Relaxed structures from a DFT study of these cases:
- Pt in place of one Ni atom 0.7 Å below the Si-terminated NiSi2(111) surface
- Pt in place of one Ni atom 3.8 Å below the Si-terminated NiSi2(111) surface

They can include metastable forms, forms that only their symmetry keeps from distorting, and reference structures, such as a clean host or a free molecule. Many lattices were held, and may come from another functional. Learned potentials proposed many of the starting structures, and made any amorphous part.

A slab (15 Ni, 1 Pt and 32 Si atoms), relaxed in rev-vdW-DF2 with the first 16 atoms held:
48
Lattice="7.6835 0 0 -3.8417 6.6541 0 0 0 24.5" pbc="T T F"
Si 0 2.218 5.5
Si 3.842 2.218 5.5
Si -1.921 5.545 5.5
Si 1.921 5.545 5.5
Ni 1.921 1.109 6.284
Ni 5.763 1.109 6.284
Ni 0 4.436 6.284
Ni 3.842 4.436 6.284
Si 0 0 7.068
Si 3.842 0 7.068
Si -1.921 3.327 7.068
Si 1.921 3.327 7.068
Si 1.921 1.109 8.637
Si 5.763 1.109 8.637
Si 0 4.436 8.637
Si 3.842 4.436 8.637
Ni 0 0 9.416
Ni -1.919 3.328 9.423
Ni 1.919 3.328 9.423
Ni 0 6.652 9.423
Si 0 2.215 10.226
Si 3.842 2.218 10.221
Si -1.923 5.547 10.225
Si 1.923 5.547 10.226
Si 0 0 11.77
Si 3.842 0.002 11.781
Si 1.923 3.326 11.781
Si 5.761 3.326 11.781
Ni 0 2.211 12.591
Ni 3.842 2.218 12.583
Ni -1.927 5.549 12.591
Ni 1.927 5.549 12.591
Si 0 4.437 13.315
Si 1.927 1.113 13.368
Si 5.757 1.113 13.368
Si 3.842 4.43 13.368
Si 0 2.125 14.947
Si 3.842 2.218 14.933
Si -2.001 5.592 14.947
Si 2.003 5.593 14.947
Ni 1.932 1.115 15.706
Ni 5.753 1.116 15.706
Ni 3.842 4.425 15.706
Pt 0.001 4.437 15.789
Si 0.001 0.001 16.474
Si 3.842 0.111 16.496
Si 2.017 3.272 16.496
Si 5.668 3.273 16.495

A slab (15 Ni, 1 Pt and 32 Si atoms), relaxed in rev-vdW-DF2 with the first 16 atoms held:
48
Lattice="7.6835 0 0 -3.8417 6.6541 0 0 0 24.5" pbc="T T F"
Si 0 2.218 5.5
Si 3.842 2.218 5.5
Si -1.921 5.545 5.5
Si 1.921 5.545 5.5
Ni 1.921 1.109 6.284
Ni 5.763 1.109 6.284
Ni 0 4.436 6.284
Ni 3.842 4.436 6.284
Si 0 0 7.068
Si 3.842 0 7.068
Si -1.921 3.327 7.068
Si 1.921 3.327 7.068
Si 1.921 1.109 8.637
Si 5.763 1.109 8.637
Si 0 4.436 8.637
Si 3.842 4.436 8.637
Ni 3.855 0.008 9.422
Ni 7.67 0.008 9.422
Ni 1.921 3.327 9.446
Ni 5.763 3.311 9.422
Si -1.921 5.545 10.146
Si 0.007 2.222 10.251
Si 3.835 2.222 10.251
Si 1.921 5.537 10.252
Si 3.919 0.045 11.774
Si 7.606 0.045 11.774
Si 5.762 3.238 11.774
Si 1.921 3.328 11.805
Ni 0.004 2.221 12.631
Ni 3.837 2.222 12.631
Pt -1.921 5.546 12.644
Ni 1.921 5.54 12.631
Si 5.762 1.11 13.399
Si 1.921 1.203 13.477
Si 0.08 4.39 13.477
Si 3.761 4.39 13.477
Si 0.001 2.219 15.027
Si 3.841 2.219 15.026
Si 1.921 5.545 15.027
Si -1.921 5.546 15.154
Ni 5.763 1.109 15.702
Ni 1.921 1.127 15.793
Ni 0.015 4.427 15.794
Ni 3.827 4.428 15.793
Si 3.854 0.007 16.493
Si 7.671 0.008 16.493
Si 1.921 3.327 16.507
Si 5.763 3.313 16.493
